Relaxed structures: F-43m YNiBi(110) on P42/mnm TiO2(110)

2 cells of YNiBi(110) on 3 of TiO2(110), with [001] along [1-10]; the film is strained by +0.9% and −2.4% in the plane and +0.9% along its normal. The learned potential PET-MAD placed the film on the substrate, for up to three pairs of terminations. DFT then relaxed up to 6 Å on each side of the interface, with the rest of the substrate held and the rest of the film rigid, and the same atoms of each slab alone.

The interface (20 Bi, 20 Ni, 72 O, 36 Ti and 20 Y atoms), relaxed in r2SCAN+rVV10:
168
Lattice="0 6.4877 0 -8.8722 0 0 0 0 56" pbc="T T F"
O -8.862 6.484 7.313
O -5.905 6.484 7.313
O -2.947 6.484 7.313
Ti -7.375 0.003 8.375
Ti -4.418 0.003 8.375
Ti -1.461 0.003 8.375
O -7.389 2.026 8.441
O -4.431 2.026 8.441
O -1.474 2.026 8.441
O -7.388 4.46 8.447
O -4.43 4.46 8.447
O -1.473 4.46 8.447
Ti -8.869 3.245 8.769
Ti -5.911 3.245 8.769
Ti -2.954 3.245 8.769
O -5.915 0.003 9.852
O -2.957 0.003 9.852
O 0 0.003 9.852
O -5.915 3.242 10.566
O -2.957 3.242 10.566
O 0 3.242 10.566
Ti -8.861 6.487 11.704
Ti -5.903 6.487 11.704
Ti -2.946 6.487 11.704
O -7.394 1.298 11.813
O -4.436 1.298 11.813
O -1.479 1.298 11.813
O -7.394 5.187 11.812
O -4.437 5.187 11.812
O -1.48 5.187 11.812
Ti -7.394 3.243 11.924
Ti -4.437 3.243 11.924
Ti -1.479 3.243 11.924
O -5.915 3.244 13.1
O -2.957 3.244 13.1
O 0 3.244 13.1
O -5.915 0 13.804
O -2.957 0 13.804
O 0 0 13.804
Ti -7.394 0 15.074
Ti -4.436 0 15.074
Ti -1.479 0 15.074
O -7.394 1.974 15.074
O -4.436 1.974 15.074
O -1.479 1.974 15.074
Ti -5.915 3.244 15.074
Ti -2.957 3.244 15.074
Ti 0 3.244 15.074
O -7.394 4.514 15.074
O -4.436 4.514 15.074
O -1.479 4.514 15.074
O -5.915 0 16.344
O -2.957 0 16.344
O 0 0 16.344
O -5.915 3.244 17.048
O -2.957 3.244 17.048
O 0 3.244 17.048
Ti -5.915 0 18.318
Ti -2.957 0 18.318
Ti 0 0 18.318
O -7.394 1.27 18.318
O -4.436 1.27 18.318
O -1.479 1.27 18.318
Ti -7.394 3.244 18.318
Ti -4.436 3.244 18.318
Ti -1.479 3.244 18.318
O -7.394 5.218 18.318
O -4.436 5.218 18.318
O -1.479 5.218 18.318
O -5.915 3.244 19.588
O -2.957 3.244 19.588
O 0 3.244 19.588
O -5.915 0 20.292
O -2.957 0 20.292
O 0 0 20.292
Ti -7.376 0 21.524
Ti -4.455 0 21.524
Ti -1.48 0.012 21.474
Ti -8.868 3.26 21.523
Ti -2.964 3.26 21.523
O -7.408 1.962 21.599
O -4.422 1.962 21.599
O -1.479 1.966 21.603
Ti -5.916 3.24 21.634
O -7.397 4.524 21.562
O -4.432 4.524 21.563
O -1.479 4.524 21.552
O -2.945 6.447 22.869
O -0.012 6.447 22.869
O -5.915 6.473 22.879
O -5.915 3.288 23.555
O -2.957 3.328 23.566
O 0.001 3.328 23.565
Ti -8.869 0.018 24.671
Ti -2.962 0.019 24.671
Ti -1.478 3.226 24.711
Ti -5.915 6.478 24.748
O -1.479 1.302 24.848
O -7.417 1.288 24.895
O -4.413 1.288 24.895
Ti -7.425 3.233 24.903
Ti -4.404 3.233 24.901
O -7.419 5.294 25.004
O -4.411 5.294 25.003
O -1.479 5.263 25.128
O -5.914 3.391 26.028
O -8.867 3.259 26.189
O -2.966 3.26 26.189
Y -1.482 4.077 27.651
Bi -5.918 0.672 27.916
Ni -8.191 2.278 27.987
Ni -3.645 2.276 27.993
Bi -1.482 0.737 28.052
Y -5.918 3.865 28.086
Y -8.108 0.713 30.233
Y -3.729 0.713 30.235
Bi -8.211 3.942 30.229
Bi -3.626 3.942 30.229
Ni -5.919 5.557 30.258
Ni -1.482 5.574 30.251
Bi -1.482 0.678 32.537
Ni -8.14 2.318 32.541
Ni -3.698 2.318 32.542
Y -5.919 3.94 32.505
Y -1.482 3.939 32.545
Bi -5.919 0.685 32.553
Y -8.137 0.705 34.826
Y -3.701 0.705 34.826
Bi -8.137 3.929 34.826
Bi -3.701 3.929 34.826
Ni -5.919 5.555 34.826
Ni -1.483 5.555 34.826
Bi -5.919 0.685 37.119
Bi -1.483 0.685 37.119
Ni -8.137 2.311 37.119
Ni -3.701 2.311 37.119
Y -5.919 3.948 37.119
Y -1.483 3.948 37.119
Y -8.137 0.705 39.411
Y -3.701 0.705 39.411
Bi -8.137 3.929 39.411
Bi -3.701 3.929 39.411
Ni -5.919 5.555 39.411
Ni -1.483 5.555 39.411
Bi -5.919 0.685 41.704
Bi -1.483 0.685 41.704
Ni -8.137 2.311 41.704
Ni -3.701 2.311 41.704
Y -5.919 3.948 41.704
Y -1.483 3.948 41.704
Y -8.137 0.705 43.997
Y -3.701 0.705 43.997
Bi -8.137 3.929 43.997
Bi -3.701 3.929 43.997
Ni -5.919 5.555 43.997
Ni -1.483 5.555 43.997
Bi -5.921 0.708 46.289
Bi -1.485 0.708 46.289
Ni -8.138 2.308 46.326
Ni -3.702 2.308 46.326
Y -5.92 3.944 46.309
Y -1.484 3.944 46.309
Ni -5.923 5.495 48.377
Ni -1.486 5.495 48.377
Y -8.14 0.7 48.559
Y -3.703 0.7 48.559
Bi -8.138 3.981 48.719
Bi -3.701 3.981 48.719

The strained slab of F-43m YNiBi(110) alone (20 Bi, 20 Ni and 20 Y atoms), relaxed in r2SCAN+rVV10:
60
Lattice="0 6.4877 0 -8.8722 0 0 0 0 34.56" pbc="T T F"
Bi -5.92 0.685 6.802
Bi -1.484 0.686 6.802
Y -5.92 3.921 7.016
Y -1.484 3.921 7.016
Ni -8.138 2.29 7.194
Ni -3.702 2.29 7.194
Y -8.138 0.713 9.229
Y -3.702 0.713 9.229
Ni -5.92 5.509 9.247
Ni -1.484 5.509 9.246
Bi -8.138 3.965 9.269
Bi -3.702 3.965 9.269
Bi -5.92 0.687 11.539
Bi -1.483 0.687 11.539
Ni -8.137 2.32 11.562
Ni -3.701 2.32 11.562
Y -5.92 3.942 11.55
Y -1.483 3.942 11.55
Y -8.137 0.71 13.837
Y -3.701 0.71 13.837
Bi -8.137 3.935 13.837
Bi -3.701 3.935 13.837
Ni -5.92 5.561 13.837
Ni -1.483 5.561 13.837
Bi -5.919 0.691 16.13
Bi -1.483 0.691 16.13
Ni -8.138 2.317 16.13
Ni -3.701 2.317 16.13
Y -5.919 3.954 16.13
Y -1.483 3.954 16.13
Y -8.137 0.71 18.423
Y -3.701 0.71 18.423
Bi -8.137 3.935 18.423
Bi -3.701 3.935 18.423
Ni -5.92 5.561 18.423
Ni -1.483 5.561 18.423
Bi -5.919 0.691 20.716
Bi -1.483 0.691 20.716
Ni -8.138 2.317 20.716
Ni -3.701 2.317 20.716
Y -5.919 3.954 20.716
Y -1.483 3.954 20.716
Y -8.137 0.71 23.008
Y -3.701 0.71 23.008
Bi -8.137 3.935 23.008
Bi -3.701 3.935 23.008
Ni -5.92 5.561 23.008
Ni -1.483 5.561 23.008
Bi -5.921 0.713 25.3
Bi -1.485 0.713 25.3
Ni -8.138 2.314 25.337
Ni -3.702 2.314 25.337
Y -5.92 3.95 25.32
Y -1.484 3.95 25.32
Ni -5.923 5.501 27.389
Ni -1.487 5.501 27.389
Y -8.14 0.705 27.571
Y -3.704 0.705 27.571
Bi -8.138 3.987 27.73
Bi -3.702 3.987 27.73
